Relaxed surfaces of HfW2B4 (Immm)

Miller indices refer to the conventional cell with roughly a = 3.1 Å, b = 3.3 Å, c = 13.9 Å. A slab's termination, or an adsorbate's site, needn't be the most stable one. Unless it was free, the lattice is the bulk crystal's, which may come from another functional.

A (112) slab (20 B, 5 Hf and 10 W atoms), relaxed in r2SCAN:
35
Lattice="4.5227 0 0 -0.1077 7.2742 0 0 0 24.5626" pbc="T T F"
B 1.243 1.533 7.567
B 0.174 0.127 7.73
B 0.089 5.651 7.678
W 3.514 2.052 7.95
Hf 2.305 6.578 7.931
B 3.471 4.425 8.206
W 1.218 3.755 8.324
B 3.538 0.75 9.695
B 2.382 5.004 9.831
W 1.279 1.38 9.937
Hf 0.113 5.867 10.126
W 3.515 3.072 10.344
B 2.363 6.739 10.374
B 1.277 3.725 10.613
B 1.388 0.039 11.827
W 3.638 0.724 11.99
B 0.22 4.282 11.992
Hf 2.477 5.17 12.281
W 1.423 2.342 12.573
B 0.211 6.058 12.57
B 3.673 3.026 12.736
B 3.676 6.615 13.95
B 2.591 3.601 14.188
W 1.438 7.268 14.219
Hf 0.318 4.473 14.437
W 3.783 1.686 14.626
B 2.572 5.336 14.732
B 1.523 2.316 14.867
W 3.735 6.585 16.239
B 1.482 5.915 16.356
W 1.547 1.014 16.613
Hf 2.648 3.763 16.631
B 0.364 2.939 16.833
B 0.342 4.69 16.885
B 3.818 1.533 16.995

A (110) slab (40 B, 10 Hf and 20 W atoms), relaxed in r2SCAN:
70
Lattice="4.5227 0 0 0 13.8293 0 0 0 26.2939" pbc="T T F"
Hf 2.283 6.915 7.522
B 0.055 6.048 7.582
B 0.055 7.781 7.582
B 3.459 4.982 8.359
B 3.459 8.847 8.359
B 1.242 2.072 8.647
B 1.242 11.758 8.647
W 1.212 4.4 8.713
W 1.212 9.43 8.713
W 3.475 2.7 8.841
W 3.475 11.13 8.841
B 0.166 0.899 9.406
B 0.166 12.931 9.406
Hf 2.404 0 9.598
B 2.359 6.027 9.792
Hf 0.096 6.915 9.845
B 2.359 7.803 9.792
W 3.51 4.33 10.847
W 3.51 9.499 10.847
B 3.57 1.886 10.869
W 1.29 2.595 10.942
B 1.27 5.025 10.918
B 1.27 8.804 10.918
W 1.29 11.234 10.942
B 3.57 11.943 10.869
Hf 0.236 0 11.93
B 2.491 0.913 11.935
B 2.491 12.916 11.935
B 0.207 5.983 12.078
Hf 2.455 6.915 12.089
B 0.207 7.846 12.078
B 1.397 1.898 13.138
W 3.639 2.602 13.087
W 3.639 11.227 13.087
B 1.397 11.931 13.138
W 1.422 4.313 13.207
B 3.664 5.017 13.156
B 3.664 8.813 13.156
W 1.422 9.517 13.207
Hf 2.607 0 14.205
B 0.332 0.932 14.216
B 0.332 12.898 14.216
B 2.57 6.002 14.359
Hf 0.303 6.915 14.364
B 2.57 7.828 14.359
B 3.791 1.89 15.376
W 1.551 2.585 15.447
W 3.771 4.319 15.352
B 1.492 5.029 15.425
B 1.492 8.801 15.425
W 3.771 9.51 15.352
W 1.551 11.245 15.447
B 3.791 11.94 15.376
Hf 0.443 0 16.449
B 2.702 0.888 16.502
B 2.702 12.941 16.502
Hf 2.657 6.915 16.696
B 0.372 6.016 16.888
B 0.372 7.813 16.888
W 1.586 4.215 17.453
W 1.586 9.614 17.453
W 3.849 2.515 17.581
B 3.819 4.843 17.647
B 3.819 8.986 17.647
W 3.849 11.314 17.581
B 1.602 1.932 17.935
B 1.602 11.897 17.935
B 0.483 0.867 18.712
B 0.483 12.963 18.712
Hf 2.778 0 18.772

A (015) slab (20 B, 5 Hf and 10 W atoms), relaxed in r2SCAN:
35
Lattice="3.1209 0 0 1.5605 10.7134 0 0 0 24.2232" pbc="T T F"
B 1.56 3.218 7.491
B 3.121 7.662 7.561
B 3.121 2.613 7.671
Hf 3.121 5.066 7.842
B 1.56 6.972 7.792
W 1.56 1.009 7.96
W 1.56 9.273 8.11
B 3.121 10.005 9.644
B 1.56 5.621 9.653
W 1.561 3.329 9.862
Hf 3.121 7.481 9.992
W 3.121 0.994 10.154
B 3.121 5.005 10.34
B 1.561 9.335 10.33
B 1.56 8.145 11.746
B 1.56 1.786 11.762
W 1.561 5.813 11.996
Hf 3.121 10.001 12.112
W 3.12 3.476 12.228
B 3.121 1.143 12.477
B 3.121 7.503 12.461
B 1.56 4.283 13.884
B 1.56 10.667 13.893
W 1.561 8.294 14.069
Hf 1.56 1.807 14.231
W 3.121 5.959 14.361
B 3.121 3.668 14.57
B 3.121 9.996 14.579
W 3.121 0.015 16.114
W 3.121 8.28 16.263
B 3.121 2.317 16.432
Hf 1.56 4.223 16.381
B 1.561 6.675 16.552
B 1.56 1.626 16.662
B 3.121 6.071 16.732

A (114) slab (48 B, 12 Hf and 24 W atoms), relaxed in r2SCAN:
84
Lattice="8.5092 0 0 -2.1749 8.78 0 0 0 26.3458" pbc="T T F"
Hf 0.161 0.006 7.53
B 1.945 1.669 7.759
B 0.919 6.172 7.816
B 0.345 2.299 8.037
B -0.74 6.801 7.992
W 1.809 4.006 8.197
W 0.764 8.407 8.206
B 4.444 8.202 8.811
B 5.452 3.75 8.91
W 3.819 2.186 9.03
W 2.753 6.561 9.029
B 5.016 0.146 9.132
B 3.913 4.533 9.072
Hf 6.8 1.799 9.311
Hf 5.735 6.173 9.258
B 0.07 3.478 9.371
B -0.945 7.858 9.51
B 6.972 4.172 9.752
W 0.116 5.768 9.907
B 5.915 8.546 9.853
W 1.24 1.388 9.979
B 4.891 1.201 10.778
W 2.112 3.998 10.765
B 3.803 5.596 10.781
W 1.051 8.382 10.796
B 3.225 1.924 11.212
B 2.136 6.303 11.195
Hf 5.077 3.59 11.296
B 6.915 5.241 11.329
Hf 4.003 7.986 11.262
B 8.012 0.882 11.356
B 6.385 1.59 11.749
W -0.46 3.231 11.736
B 5.292 5.973 11.73
W -1.548 7.593 11.739
B 3.135 2.996 12.672
W 0.381 5.74 12.719
B 2.053 7.388 12.675
W 1.459 1.332 12.752
B 1.486 3.697 13.081
B 0.414 8.092 13.09
Hf 4.45 0.993 13.176
Hf 3.354 5.378 13.17
B 6.318 2.673 13.264
B 5.214 7.058 13.256
W 7.423 0.63 13.627
W 6.345 5.039 13.594
B 4.669 3.375 13.673
B 3.576 7.762 13.67
B 2.512 0.397 14.616
W -0.246 3.14 14.61
B 1.419 4.781 14.597
W -1.332 7.558 14.606
B 0.889 1.129 15.017
Hf 2.727 2.78 15.05
B -0.208 5.489 14.99
B 4.578 4.447 15.134
Hf 1.626 7.164 15.084
B 5.668 0.067 15.151
B 4 0.774 15.565
W 5.692 2.373 15.581
B 2.913 5.169 15.568
W 4.578 6.769 15.55
W 7.688 0.602 16.439
W 6.564 4.983 16.367
B -0.286 6.604 16.492
B 0.832 2.199 16.594
B 6.574 7.292 16.836
B 7.734 2.893 16.975
Hf 1.004 4.572 17.035
Hf 2.068 0.198 17.088
B 2.788 6.224 17.213
B 3.891 1.838 17.274
W 3.985 4.184 17.315
W 2.876 8.59 17.317
B 2.352 2.621 17.436
B 1.185 6.949 17.535
W 5.994 2.365 18.149
W 4.865 6.743 18.14
B 7.459 4.071 18.309
B 6.369 8.349 18.354
B 6.884 0.199 18.53
B 5.859 4.702 18.587
Hf -0.867 6.365 18.816
